Relaxed structures from a DFT study of an adlayer of atomic Mo on Si-terminated tetragonal MoSi2(112)

They can include metastable forms and reference structures, such as a clean host or a free molecule. Learned potentials proposed many of the starting structures, and made any amorphous part.

A slab (25 Mo and 60 Si atoms), relaxed in rev-vdW-DF2 with the first 48 atoms held:
85
Lattice="12.8556 0 0 -3.222 9.6417 0 0 0 25" pbc="T T F"
Si 3.178 3.18 6
Si 9.606 3.18 6
Si -0.039 6.394 6
Si 6.389 6.394 6
Si 3.172 9.608 6
Si 9.6 9.608 6
Si 5.609 2.397 6.673
Si 12.036 2.397 6.673
Si 2.392 5.611 6.673
Si 8.82 5.611 6.673
Si -0.825 8.825 6.673
Si 5.603 8.825 6.673
Mo 1.581 1.583 7.321
Mo 8.009 1.583 7.321
Mo 4.793 4.797 7.321
Mo 11.22 4.797 7.321
Mo 1.576 8.011 7.321
Mo 8.004 8.011 7.321
Si 3.982 0.769 7.968
Si 10.41 0.769 7.968
Si 0.765 3.983 7.968
Si 7.193 3.983 7.968
Si 3.977 7.197 7.968
Si 10.404 7.197 7.968
Si 3.196 3.199 8.641
Si 9.624 3.199 8.641
Si -0.02 6.413 8.641
Si 6.407 6.413 8.641
Si 3.191 9.627 8.641
Si 9.619 9.627 8.641
Mo 5.597 2.385 9.289
Mo 12.024 2.385 9.289
Mo 2.38 5.599 9.289
Mo 8.808 5.599 9.289
Mo -0.836 8.813 9.289
Mo 5.591 8.813 9.289
Si 1.57 1.571 9.937
Si 7.997 1.571 9.937
Si 4.781 4.785 9.937
Si 11.209 4.785 9.937
Si 1.564 7.999 9.937
Si 7.992 7.999 9.937
Si 4 0.787 10.609
Si 10.428 0.787 10.609
Si 0.784 4.001 10.609
Si 7.212 4.001 10.609
Si 3.995 7.215 10.609
Si 10.423 7.215 10.609
Mo 3.188 3.192 11.238
Mo 9.629 3.182 11.255
Mo -0.024 6.407 11.273
Mo 6.397 6.403 11.303
Mo 3.179 9.634 11.262
Mo 9.608 9.616 11.261
Si 12.035 2.404 11.849
Si 5.617 2.389 11.882
Si 2.388 5.614 11.883
Si 8.816 5.597 11.852
Si -0.822 8.828 11.851
Si 5.584 8.83 11.851
Si 4.789 4.791 12.559
Si 1.577 1.567 12.728
Si 8.003 1.583 12.747
Si 1.587 8 12.742
Si 8.014 8.013 12.694
Si 11.217 4.788 12.758
Mo 4.014 0.803 13.17
Mo 10.454 0.804 13.167
Mo 0.8 4.016 13.173
Mo 7.242 4.001 13.168
Mo 3.998 7.235 13.17
Mo 10.431 7.238 13.167
Si 3.187 3.183 13.822
Si 9.627 3.175 13.854
Si -0.014 6.393 13.864
Si 3.199 9.624 13.857
Si 9.623 9.589 13.858
Si 6.352 6.33 14.015
Si -0.655 2.349 14.331
Si 8.92 5.613 14.315
Si -0.698 8.818 14.334
Si 5.72 8.815 14.305
Si 5.592 2.489 14.424
Si 2.503 5.583 14.428
Mo 4.739 4.732 15.03

A slab (25 Mo and 60 Si atoms), relaxed in rev-vdW-DF2 with the first 48 atoms held:
85
Lattice="12.8556 0 0 -3.222 9.6417 0 0 0 25" pbc="T T F"
Si 3.178 3.18 6
Si 9.606 3.18 6
Si -0.039 6.394 6
Si 6.389 6.394 6
Si 3.172 9.608 6
Si 9.6 9.608 6
Si 5.609 2.397 6.673
Si 12.036 2.397 6.673
Si 2.392 5.611 6.673
Si 8.82 5.611 6.673
Si -0.825 8.825 6.673
Si 5.603 8.825 6.673
Mo 1.581 1.583 7.321
Mo 8.009 1.583 7.321
Mo 4.793 4.797 7.321
Mo 11.22 4.797 7.321
Mo 1.576 8.011 7.321
Mo 8.004 8.011 7.321
Si 3.982 0.769 7.968
Si 10.41 0.769 7.968
Si 0.765 3.983 7.968
Si 7.193 3.983 7.968
Si 3.977 7.197 7.968
Si 10.404 7.197 7.968
Si 3.196 3.199 8.641
Si 9.624 3.199 8.641
Si -0.02 6.413 8.641
Si 6.407 6.413 8.641
Si 3.191 9.627 8.641
Si 9.619 9.627 8.641
Mo 5.597 2.385 9.289
Mo 12.024 2.385 9.289
Mo 2.38 5.599 9.289
Mo 8.808 5.599 9.289
Mo -0.836 8.813 9.289
Mo 5.591 8.813 9.289
Si 1.57 1.571 9.937
Si 7.997 1.571 9.937
Si 4.781 4.785 9.937
Si 11.209 4.785 9.937
Si 1.564 7.999 9.937
Si 7.992 7.999 9.937
Si 4 0.787 10.609
Si 10.428 0.787 10.609
Si 0.784 4.001 10.609
Si 7.212 4.001 10.609
Si 3.995 7.215 10.609
Si 10.423 7.215 10.609
Mo 3.181 3.187 11.256
Mo 9.616 3.194 11.291
Mo -0.022 6.404 11.267
Mo 6.401 6.397 11.3
Mo 3.185 9.614 11.257
Mo 9.607 9.623 11.268
Si -0.812 8.85 11.842
Si 5.594 2.378 11.913
Si 12.026 2.418 11.86
Si 2.389 5.617 11.852
Si 8.848 5.619 11.888
Si 5.612 8.827 11.86
Si 1.601 1.581 12.745
Si 8.017 1.569 12.675
Si 4.791 4.792 12.667
Si 1.608 8.007 12.738
Si 11.193 4.766 12.815
Si 7.992 7.973 12.779
Mo 7.218 3.998 13.092
Mo 4.032 0.82 13.191
Mo 10.447 0.812 13.183
Mo 0.811 4.027 13.177
Mo 4.033 7.24 13.195
Mo -2.386 7.258 13.161
Si 3.225 9.638 13.844
Si 3.27 3.165 13.853
Si 0.007 6.366 13.851
Si 9.64 9.573 13.857
Si 9.598 3.184 14.016
Si 6.448 6.334 14.02
Si -0.571 2.282 14.332
Si 2.598 5.526 14.333
Si -0.575 8.733 14.301
Si 5.81 8.754 14.338
Si 5.871 2.317 14.607
Si 9.175 5.878 14.68
Mo 7.566 4.267 15.372

A slab (28 Mo and 60 Si atoms), relaxed in rev-vdW-DF2 with the first 48 atoms held:
88
Lattice="12.8556 0 0 -3.222 9.6417 0 0 0 25" pbc="T T F"
Si 3.178 3.18 6
Si 9.606 3.18 6
Si -0.039 6.394 6
Si 6.389 6.394 6
Si 3.172 9.608 6
Si 9.6 9.608 6
Si 5.609 2.397 6.673
Si 12.036 2.397 6.673
Si 2.392 5.611 6.673
Si 8.82 5.611 6.673
Si -0.825 8.825 6.673
Si 5.603 8.825 6.673
Mo 1.581 1.583 7.321
Mo 8.009 1.583 7.321
Mo 4.793 4.797 7.321
Mo 11.22 4.797 7.321
Mo 1.576 8.011 7.321
Mo 8.004 8.011 7.321
Si 3.982 0.769 7.968
Si 10.41 0.769 7.968
Si 0.765 3.983 7.968
Si 7.193 3.983 7.968
Si 3.977 7.197 7.968
Si 10.404 7.197 7.968
Si 3.196 3.199 8.641
Si 9.624 3.199 8.641
Si -0.02 6.413 8.641
Si 6.407 6.413 8.641
Si 3.191 9.627 8.641
Si 9.619 9.627 8.641
Mo 5.597 2.385 9.289
Mo 12.024 2.385 9.289
Mo 2.38 5.599 9.289
Mo 8.808 5.599 9.289
Mo -0.836 8.813 9.289
Mo 5.591 8.813 9.289
Si 1.57 1.571 9.937
Si 7.997 1.571 9.937
Si 4.781 4.785 9.937
Si 11.209 4.785 9.937
Si 1.564 7.999 9.937
Si 7.992 7.999 9.937
Si 4 0.787 10.609
Si 10.428 0.787 10.609
Si 0.784 4.001 10.609
Si 7.212 4.001 10.609
Si 3.995 7.215 10.609
Si 10.423 7.215 10.609
Mo 9.624 3.187 11.241
Mo 9.609 9.623 11.242
Mo 3.196 3.194 11.256
Mo -0.038 6.418 11.266
Mo 6.411 6.396 11.311
Mo 3.182 9.628 11.303
Si 5.604 2.385 11.902
Si 12.037 2.382 11.9
Si 2.362 5.6 11.928
Si 8.81 5.6 11.894
Si -0.847 8.813 11.922
Si 5.598 8.815 11.858
Si 1.59 1.586 12.56
Si 4.751 4.814 12.572
Si 11.244 4.779 12.552
Si 1.565 8.001 12.582
Si 8.007 1.591 12.72
Si 8.021 8.009 12.716
Mo 3.999 0.798 13.179
Mo 10.445 0.794 13.156
Mo 0.776 3.983 13.162
Mo 7.231 3.999 13.204
Mo 3.985 7.229 13.157
Mo 10.42 7.219 13.193
Si 9.65 3.186 13.845
Si 3.132 3.178 13.943
Si -3.214 9.635 13.858
Si 3.127 9.574 13.939
Si -0.048 6.38 13.979
Si 6.345 6.358 13.968
Si 5.68 8.903 14.311
Si 5.576 2.534 14.43
Si 8.942 5.599 14.413
Si -0.758 2.419 14.496
Si 2.436 5.682 14.522
Si -0.747 8.861 14.511
Mo 1.579 1.559 15.028
Mo 4.748 4.787 15.024
Mo 11.224 4.76 15.012
Mo 1.567 7.99 15.046

A slab (28 Mo and 60 Si atoms), relaxed in rev-vdW-DF2 with the first 48 atoms held:
88
Lattice="12.8556 0 0 -3.222 9.6417 0 0 0 25" pbc="T T F"
Si 3.178 3.18 6
Si 9.606 3.18 6
Si -0.039 6.394 6
Si 6.389 6.394 6
Si 3.172 9.608 6
Si 9.6 9.608 6
Si 5.609 2.397 6.673
Si 12.036 2.397 6.673
Si 2.392 5.611 6.673
Si 8.82 5.611 6.673
Si -0.825 8.825 6.673
Si 5.603 8.825 6.673
Mo 1.581 1.583 7.321
Mo 8.009 1.583 7.321
Mo 4.793 4.797 7.321
Mo 11.22 4.797 7.321
Mo 1.576 8.011 7.321
Mo 8.004 8.011 7.321
Si 3.982 0.769 7.968
Si 10.41 0.769 7.968
Si 0.765 3.983 7.968
Si 7.193 3.983 7.968
Si 3.977 7.197 7.968
Si 10.404 7.197 7.968
Si 3.196 3.199 8.641
Si 9.624 3.199 8.641
Si -0.02 6.413 8.641
Si 6.407 6.413 8.641
Si 3.191 9.627 8.641
Si 9.619 9.627 8.641
Mo 5.597 2.385 9.289
Mo 12.024 2.385 9.289
Mo 2.38 5.599 9.289
Mo 8.808 5.599 9.289
Mo -0.836 8.813 9.289
Mo 5.591 8.813 9.289
Si 1.57 1.571 9.937
Si 7.997 1.571 9.937
Si 4.781 4.785 9.937
Si 11.209 4.785 9.937
Si 1.564 7.999 9.937
Si 7.992 7.999 9.937
Si 4 0.787 10.609
Si 10.428 0.787 10.609
Si 0.784 4.001 10.609
Si 7.212 4.001 10.609
Si 3.995 7.215 10.609
Si 10.423 7.215 10.609
Mo 3.188 9.621 11.229
Mo 9.616 9.621 11.229
Mo 3.198 3.189 11.263
Mo 9.626 3.189 11.263
Mo -0.032 6.418 11.318
Mo 6.396 6.418 11.317
Si 5.593 2.374 11.916
Si 12.02 2.373 11.917
Si 2.373 5.604 11.907
Si 8.801 5.604 11.907
Si -0.834 8.813 11.894
Si 5.594 8.813 11.894
Si 1.561 1.602 12.547
Si 7.988 1.602 12.547
Si 4.801 4.764 12.575
Si 11.229 4.764 12.577
Si 1.586 8.021 12.69
Si 8.014 8.021 12.692
Mo 3.999 0.778 13.179
Mo 10.427 0.778 13.18
Mo 0.792 3.988 13.166
Mo 7.219 3.988 13.165
Mo 3.99 7.232 13.195
Mo 10.417 7.233 13.195
Si 6.4 0.006 13.829
Si 12.827 0.007 13.829
Si 3.17 3.141 13.972
Si 9.597 3.142 13.972
Si -0.067 6.35 13.961
Si 6.363 6.351 13.96
Si 2.507 5.6 14.428
Si 8.933 5.602 14.429
Si -0.821 8.927 14.408
Si 5.606 8.928 14.409
Si -0.786 2.473 14.505
Si 5.642 2.472 14.505
Mo 1.543 1.563 15.005
Mo 7.971 1.563 15.005
Mo 4.767 4.788 15.021
Mo 11.192 4.787 15.024

A slab (30 Mo and 60 Si atoms), relaxed in rev-vdW-DF2 with the first 48 atoms held:
90
Lattice="12.8556 0 0 -3.222 9.6417 0 0 0 25" pbc="T T F"
Si 3.178 3.18 6
Si 9.606 3.18 6
Si -0.039 6.394 6
Si 6.389 6.394 6
Si 3.172 9.608 6
Si 9.6 9.608 6
Si 5.609 2.397 6.673
Si 12.036 2.397 6.673
Si 2.392 5.611 6.673
Si 8.82 5.611 6.673
Si -0.825 8.825 6.673
Si 5.603 8.825 6.673
Mo 1.581 1.583 7.321
Mo 8.009 1.583 7.321
Mo 4.793 4.797 7.321
Mo 11.22 4.797 7.321
Mo 1.576 8.011 7.321
Mo 8.004 8.011 7.321
Si 3.982 0.769 7.968
Si 10.41 0.769 7.968
Si 0.765 3.983 7.968
Si 7.193 3.983 7.968
Si 3.977 7.197 7.968
Si 10.404 7.197 7.968
Si 3.196 3.199 8.641
Si 9.624 3.199 8.641
Si -0.02 6.413 8.641
Si 6.407 6.413 8.641
Si 3.191 9.627 8.641
Si 9.619 9.627 8.641
Mo 5.597 2.385 9.289
Mo 12.024 2.385 9.289
Mo 2.38 5.599 9.289
Mo 8.808 5.599 9.289
Mo -0.836 8.813 9.289
Mo 5.591 8.813 9.289
Si 1.57 1.571 9.937
Si 7.997 1.571 9.937
Si 4.781 4.785 9.937
Si 11.209 4.785 9.937
Si 1.564 7.999 9.937
Si 7.992 7.999 9.937
Si 4 0.787 10.609
Si 10.428 0.787 10.609
Si 0.784 4.001 10.609
Si 7.212 4.001 10.609
Si 3.995 7.215 10.609
Si 10.423 7.215 10.609
Mo 3.191 3.195 11.264
Mo 9.618 3.195 11.264
Mo -0.026 6.409 11.264
Mo 6.402 6.409 11.264
Mo 3.185 9.623 11.264
Mo 9.613 9.623 11.264
Si 5.593 2.382 11.936
Si 12.02 2.382 11.936
Si 2.376 5.597 11.936
Si 8.804 5.597 11.936
Si -0.841 8.811 11.936
Si 5.587 8.811 11.936
Si 1.584 1.588 12.566
Si 8.012 1.588 12.566
Si 4.795 4.802 12.566
Si 11.223 4.802 12.566
Si 1.579 8.016 12.567
Si 8.007 8.016 12.567
Mo 3.995 0.785 13.182
Mo 10.423 0.785 13.182
Mo 0.779 3.998 13.182
Mo 7.206 3.998 13.182
Mo 3.99 7.212 13.182
Mo 10.418 7.212 13.182
Si 3.186 3.189 13.947
Si 9.613 3.189 13.948
Si -0.031 6.404 13.946
Si 6.397 6.404 13.946
Si 3.18 9.617 13.947
Si 9.607 9.617 13.948
Si -0.753 2.465 14.527
Si 5.674 2.465 14.527
Si 2.458 5.679 14.527
Si 8.886 5.678 14.527
Si -0.759 8.893 14.527
Si 5.669 8.893 14.528
Mo 1.592 1.596 15.025
Mo 8.019 1.595 15.025
Mo 4.803 4.811 15.025
Mo 11.231 4.81 15.025
Mo 1.586 8.023 15.025
Mo 8.013 8.023 15.026

A slab (30 Mo and 60 Si atoms), relaxed in rev-vdW-DF2 with the first 48 atoms held:
90
Lattice="12.8556 0 0 -3.222 9.6417 0 0 0 25" pbc="T T F"
Si 3.178 3.18 6
Si 9.606 3.18 6
Si -0.039 6.394 6
Si 6.389 6.394 6
Si 3.172 9.608 6
Si 9.6 9.608 6
Si 5.609 2.397 6.673
Si 12.036 2.397 6.673
Si 2.392 5.611 6.673
Si 8.82 5.611 6.673
Si -0.825 8.825 6.673
Si 5.603 8.825 6.673
Mo 1.581 1.583 7.321
Mo 8.009 1.583 7.321
Mo 4.793 4.797 7.321
Mo 11.22 4.797 7.321
Mo 1.576 8.011 7.321
Mo 8.004 8.011 7.321
Si 3.982 0.769 7.968
Si 10.41 0.769 7.968
Si 0.765 3.983 7.968
Si 7.193 3.983 7.968
Si 3.977 7.197 7.968
Si 10.404 7.197 7.968
Si 3.196 3.199 8.641
Si 9.624 3.199 8.641
Si -0.02 6.413 8.641
Si 6.407 6.413 8.641
Si 3.191 9.627 8.641
Si 9.619 9.627 8.641
Mo 5.597 2.385 9.289
Mo 12.024 2.385 9.289
Mo 2.38 5.599 9.289
Mo 8.808 5.599 9.289
Mo -0.836 8.813 9.289
Mo 5.591 8.813 9.289
Si 1.57 1.571 9.937
Si 7.997 1.571 9.937
Si 4.781 4.785 9.937
Si 11.209 4.785 9.937
Si 1.564 7.999 9.937
Si 7.992 7.999 9.937
Si 4 0.787 10.609
Si 10.428 0.787 10.609
Si 0.784 4.001 10.609
Si 7.212 4.001 10.609
Si 3.995 7.215 10.609
Si 10.423 7.215 10.609
Mo 3.195 3.195 11.237
Mo 9.63 3.183 11.279
Mo -0.028 6.4 11.266
Mo 6.41 6.406 11.268
Mo 3.174 9.628 11.274
Mo 9.604 9.639 11.325
Si 5.592 2.382 11.929
Si 12.035 2.397 11.934
Si 2.387 5.592 11.918
Si 8.799 5.599 11.946
Si -0.834 8.817 11.906
Si 5.567 8.803 11.924
Si 8 1.593 12.569
Si 4.801 4.804 12.567
Si 11.209 4.816 12.589
Si 1.599 7.987 12.569
Si 7.995 8.004 12.562
Si 1.599 1.602 12.705
Mo 3.996 0.793 13.193
Mo 10.403 0.776 13.158
Mo 0.796 3.997 13.185
Mo 7.203 3.994 13.174
Mo 4 7.209 13.166
Mo 10.418 7.235 13.196
Si 3.207 3.214 13.849
Si 9.601 3.264 13.986
Si -0.022 6.388 13.962
Si 6.363 6.363 13.97
Si 3.176 9.615 13.981
Si 9.607 9.596 13.985
Si -0.685 8.809 14.427
Si 5.663 2.466 14.524
Si 2.446 5.677 14.505
Si 8.89 5.669 14.555
Si 5.593 8.819 14.598
Si -0.609 2.629 14.692
Mo 8.095 1.582 15.045
Mo 4.761 4.78 15.039
Mo 11.223 4.854 15.046
Mo 1.593 8.014 15.026
Mo 7.974 8.047 15.028
Mo 10.637 0.947 15.553

A slab (32 Mo and 60 Si atoms), relaxed in rev-vdW-DF2 with the first 48 atoms held:
92
Lattice="12.8556 0 0 -3.222 9.6417 0 0 0 25" pbc="T T F"
Si 3.178 3.18 6
Si 9.606 3.18 6
Si -0.039 6.394 6
Si 6.389 6.394 6
Si 3.172 9.608 6
Si 9.6 9.608 6
Si 5.609 2.397 6.673
Si 12.036 2.397 6.673
Si 2.392 5.611 6.673
Si 8.82 5.611 6.673
Si -0.825 8.825 6.673
Si 5.603 8.825 6.673
Mo 1.581 1.583 7.321
Mo 8.009 1.583 7.321
Mo 4.793 4.797 7.321
Mo 11.22 4.797 7.321
Mo 1.576 8.011 7.321
Mo 8.004 8.011 7.321
Si 3.982 0.769 7.968
Si 10.41 0.769 7.968
Si 0.765 3.983 7.968
Si 7.193 3.983 7.968
Si 3.977 7.197 7.968
Si 10.404 7.197 7.968
Si 3.196 3.199 8.641
Si 9.624 3.199 8.641
Si -0.02 6.413 8.641
Si 6.407 6.413 8.641
Si 3.191 9.627 8.641
Si 9.619 9.627 8.641
Mo 5.597 2.385 9.289
Mo 12.024 2.385 9.289
Mo 2.38 5.599 9.289
Mo 8.808 5.599 9.289
Mo -0.836 8.813 9.289
Mo 5.591 8.813 9.289
Si 1.57 1.571 9.937
Si 7.997 1.571 9.937
Si 4.781 4.785 9.937
Si 11.209 4.785 9.937
Si 1.564 7.999 9.937
Si 7.992 7.999 9.937
Si 4 0.787 10.609
Si 10.428 0.787 10.609
Si 0.784 4.001 10.609
Si 7.212 4.001 10.609
Si 3.995 7.215 10.609
Si 10.423 7.215 10.609
Mo 3.192 3.19 11.267
Mo 9.63 3.187 11.288
Mo -0.033 6.41 11.27
Mo 6.402 6.408 11.271
Mo 3.184 9.627 11.274
Mo 9.609 9.621 11.281
Si 12.03 2.395 11.944
Si 2.389 5.593 11.933
Si 8.801 5.602 11.932
Si -0.832 8.804 11.942
Si 5.579 8.806 11.939
Si 5.585 2.377 11.954
Si 8.001 8.022 12.542
Si 1.604 1.588 12.587
Si 8.002 1.595 12.563
Si 4.799 4.805 12.589
Si 11.238 4.803 12.577
Si 1.589 8.016 12.578
Mo 3.987 0.76 13.197
Mo 10.41 0.79 13.182
Mo 0.795 3.99 13.186
Mo 7.218 4.009 13.186
Mo 4.003 7.218 13.179
Mo 10.414 7.212 13.213
Si 0.061 6.377 13.944
Si 0.044 0.032 13.966
Si 3.207 3.196 13.965
Si 9.598 3.264 13.986
Si 6.389 6.412 13.96
Si 3.176 9.617 13.96
Si 2.482 5.651 14.54
Si 5.645 2.501 14.563
Si 5.595 8.834 14.641
Si -0.588 2.59 14.724
Si 8.758 5.603 14.665
Si -0.676 8.891 14.704
Mo 8.052 1.59 15.045
Mo 1.645 7.984 15.048
Mo 8.085 8.093 15.022
Mo 1.664 1.576 15.065
Mo 4.802 4.809 15.059
Mo 11.187 4.953 15.064
Mo 10.522 0.976 15.607
Mo 10.415 7.258 15.742

A slab (32 Mo and 60 Si atoms), relaxed in rev-vdW-DF2 with the first 48 atoms held:
92
Lattice="12.8556 0 0 -3.222 9.6417 0 0 0 25" pbc="T T F"
Si 3.178 3.18 6
Si 9.606 3.18 6
Si -0.039 6.394 6
Si 6.389 6.394 6
Si 3.172 9.608 6
Si 9.6 9.608 6
Si 5.609 2.397 6.673
Si 12.036 2.397 6.673
Si 2.392 5.611 6.673
Si 8.82 5.611 6.673
Si -0.825 8.825 6.673
Si 5.603 8.825 6.673
Mo 1.581 1.583 7.321
Mo 8.009 1.583 7.321
Mo 4.793 4.797 7.321
Mo 11.22 4.797 7.321
Mo 1.576 8.011 7.321
Mo 8.004 8.011 7.321
Si 3.982 0.769 7.968
Si 10.41 0.769 7.968
Si 0.765 3.983 7.968
Si 7.193 3.983 7.968
Si 3.977 7.197 7.968
Si 10.404 7.197 7.968
Si 3.196 3.199 8.641
Si 9.624 3.199 8.641
Si -0.02 6.413 8.641
Si 6.407 6.413 8.641
Si 3.191 9.627 8.641
Si 9.619 9.627 8.641
Mo 5.597 2.385 9.289
Mo 12.024 2.385 9.289
Mo 2.38 5.599 9.289
Mo 8.808 5.599 9.289
Mo -0.836 8.813 9.289
Mo 5.591 8.813 9.289
Si 1.57 1.571 9.937
Si 7.997 1.571 9.937
Si 4.781 4.785 9.937
Si 11.209 4.785 9.937
Si 1.564 7.999 9.937
Si 7.992 7.999 9.937
Si 4 0.787 10.609
Si 10.428 0.787 10.609
Si 0.784 4.001 10.609
Si 7.212 4.001 10.609
Si 3.995 7.215 10.609
Si 10.423 7.215 10.609
Mo 3.181 3.206 11.282
Mo 9.609 3.206 11.282
Mo -0.016 6.397 11.284
Mo 6.411 6.397 11.284
Mo 3.184 9.62 11.274
Mo 9.612 9.62 11.274
Si 5.591 2.377 11.93
Si 12.019 2.377 11.93
Si 2.388 5.604 11.942
Si 8.815 5.604 11.943
Si -0.842 8.816 11.941
Si 5.586 8.816 11.941
Si 1.589 1.583 12.561
Si 8.017 1.583 12.561
Si 4.801 4.81 12.588
Si 11.229 4.81 12.588
Si 1.587 8.018 12.601
Si 8.014 8.018 12.601
Mo 3.994 0.801 13.179
Mo 10.422 0.801 13.179
Mo 0.783 3.984 13.176
Mo 7.211 3.984 13.177
Mo 3.994 7.213 13.184
Mo 10.422 7.213 13.184
Si 3.256 3.172 13.978
Si 9.683 3.172 13.978
Si -0.039 6.484 14.002
Si 6.389 6.484 14.002
Si 3.175 9.625 13.961
Si 9.603 9.625 13.961
Si -0.769 8.879 14.55
Si 5.659 8.879 14.55
Si 5.628 2.371 14.626
Si 12.056 2.371 14.625
Si 2.593 5.88 14.757
Si 9.022 5.88 14.758
Mo 1.597 1.632 15.046
Mo 8.025 1.632 15.046
Mo -1.505 4.766 15.072
Mo 4.922 4.766 15.072
Mo 1.548 8.114 15.073
Mo 7.976 8.114 15.073
Mo 0.998 4.123 15.597
Mo 7.425 4.124 15.597

A slab (32 Mo and 60 Si atoms), relaxed in rev-vdW-DF2 with the first 48 atoms held:
92
Lattice="12.8556 0 0 -3.222 9.6417 0 0 0 25" pbc="T T F"
Si 3.178 3.18 6
Si 9.606 3.18 6
Si -0.039 6.394 6
Si 6.389 6.394 6
Si 3.172 9.608 6
Si 9.6 9.608 6
Si 5.609 2.397 6.673
Si 12.036 2.397 6.673
Si 2.392 5.611 6.673
Si 8.82 5.611 6.673
Si -0.825 8.825 6.673
Si 5.603 8.825 6.673
Mo 1.581 1.583 7.321
Mo 8.009 1.583 7.321
Mo 4.793 4.797 7.321
Mo 11.22 4.797 7.321
Mo 1.576 8.011 7.321
Mo 8.004 8.011 7.321
Si 3.982 0.769 7.968
Si 10.41 0.769 7.968
Si 0.765 3.983 7.968
Si 7.193 3.983 7.968
Si 3.977 7.197 7.968
Si 10.404 7.197 7.968
Si 3.196 3.199 8.641
Si 9.624 3.199 8.641
Si -0.02 6.413 8.641
Si 6.407 6.413 8.641
Si 3.191 9.627 8.641
Si 9.619 9.627 8.641
Mo 5.597 2.385 9.289
Mo 12.024 2.385 9.289
Mo 2.38 5.599 9.289
Mo 8.808 5.599 9.289
Mo -0.836 8.813 9.289
Mo 5.591 8.813 9.289
Si 1.57 1.571 9.937
Si 7.997 1.571 9.937
Si 4.781 4.785 9.937
Si 11.209 4.785 9.937
Si 1.564 7.999 9.937
Si 7.992 7.999 9.937
Si 4 0.787 10.609
Si 10.428 0.787 10.609
Si 0.784 4.001 10.609
Si 7.212 4.001 10.609
Si 3.995 7.215 10.609
Si 10.423 7.215 10.609
Mo 3.195 3.188 11.278
Mo 9.619 3.197 11.274
Mo -0.036 6.41 11.271
Mo 6.404 6.406 11.273
Mo 3.178 9.627 11.274
Mo 9.62 9.612 11.268
Si 12.025 2.382 11.946
Si 2.375 5.607 11.94
Si 8.808 5.601 11.924
Si 5.595 8.809 11.943
Si 5.588 2.379 11.957
Si -0.853 8.794 11.961
Si 1.595 1.589 12.572
Si 8.009 1.595 12.589
Si 4.802 4.802 12.592
Si 11.241 4.793 12.561
Si 1.586 8.025 12.573
Si 8.003 8.03 12.56
Mo 3.999 0.784 13.178
Mo 10.428 0.792 13.171
Mo 0.797 3.996 13.181
Mo 7.217 4.008 13.183
Mo 3.992 7.22 13.178
Mo 10.411 7.201 13.241
Si 12.828 0.023 13.931
Si 0.019 6.405 13.932
Si 6.379 6.431 13.945
Si 9.64 3.173 13.953
Si 3.188 3.268 13.998
Si 3.25 9.615 13.988
Si -0.757 2.489 14.549
Si 5.687 8.889 14.55
Si 8.722 5.516 14.627
Si 2.471 5.676 14.554
Si 5.839 2.619 14.746
Si -0.862 8.791 14.926
Mo 11.189 4.922 15.047
Mo 8.124 7.971 15.045
Mo 1.645 1.58 15.055
Mo 8.101 1.556 15.058
Mo 4.79 4.885 15.064
Mo 1.566 8.08 15.058
Mo 4.169 0.974 15.581
Mo 10.294 7.085 15.859

A slab (32 Mo and 60 Si atoms), relaxed in rev-vdW-DF2 with the first 48 atoms held:
92
Lattice="12.8556 0 0 -3.222 9.6417 0 0 0 25" pbc="T T F"
Si 3.178 3.18 6
Si 9.606 3.18 6
Si -0.039 6.394 6
Si 6.389 6.394 6
Si 3.172 9.608 6
Si 9.6 9.608 6
Si 5.609 2.397 6.673
Si 12.036 2.397 6.673
Si 2.392 5.611 6.673
Si 8.82 5.611 6.673
Si -0.825 8.825 6.673
Si 5.603 8.825 6.673
Mo 1.581 1.583 7.321
Mo 8.009 1.583 7.321
Mo 4.793 4.797 7.321
Mo 11.22 4.797 7.321
Mo 1.576 8.011 7.321
Mo 8.004 8.011 7.321
Si 3.982 0.769 7.968
Si 10.41 0.769 7.968
Si 0.765 3.983 7.968
Si 7.193 3.983 7.968
Si 3.977 7.197 7.968
Si 10.404 7.197 7.968
Si 3.196 3.199 8.641
Si 9.624 3.199 8.641
Si -0.02 6.413 8.641
Si 6.407 6.413 8.641
Si 3.191 9.627 8.641
Si 9.619 9.627 8.641
Mo 5.597 2.385 9.289
Mo 12.024 2.385 9.289
Mo 2.38 5.599 9.289
Mo 8.808 5.599 9.289
Mo -0.836 8.813 9.289
Mo 5.591 8.813 9.289
Si 1.57 1.571 9.937
Si 7.997 1.571 9.937
Si 4.781 4.785 9.937
Si 11.209 4.785 9.937
Si 1.564 7.999 9.937
Si 7.992 7.999 9.937
Si 4 0.787 10.609
Si 10.428 0.787 10.609
Si 0.784 4.001 10.609
Si 7.212 4.001 10.609
Si 3.995 7.215 10.609
Si 10.423 7.215 10.609
Mo 3.188 3.193 11.275
Mo 9.618 3.19 11.275
Mo -0.035 6.42 11.284
Mo 6.394 6.418 11.277
Mo 3.194 9.612 11.279
Mo 9.623 9.611 11.285
Si 5.592 2.39 11.941
Si 12.017 2.385 11.944
Si 2.377 5.592 11.93
Si 8.802 5.589 11.929
Si -0.828 8.82 11.943
Si 5.596 8.813 11.946
Si 1.59 1.591 12.604
Si 8.021 1.589 12.597
Si 4.803 4.799 12.557
Si 11.229 4.794 12.562
Si 1.588 8.026 12.583
Si 8.013 8.024 12.586
Mo 4 0.791 13.182
Mo 10.423 0.776 13.188
Mo 0.777 4.016 13.18
Mo 7.211 4.012 13.177
Mo 3.995 7.197 13.184
Mo 10.423 7.196 13.174
Si 6.395 0.06 13.977
Si 12.822 0.056 14.01
Si 3.185 3.199 13.96
Si 9.606 3.191 13.967
Si 0.038 6.391 13.979
Si 6.469 6.389 13.959
Si 5.671 2.457 14.548
Si -0.766 2.449 14.553
Si 2.397 5.573 14.638
Si 8.843 5.589 14.621
Si 5.772 9.053 14.747
Si -0.611 9.109 14.764
Mo -1.618 4.844 15.046
Mo 4.806 4.859 15.041
Mo 1.553 1.694 15.076
Mo 7.983 1.669 15.07
Mo 1.72 7.983 15.067
Mo 8.126 7.979 15.07
Mo 4.153 7.296 15.64
Mo -2.203 7.351 15.582
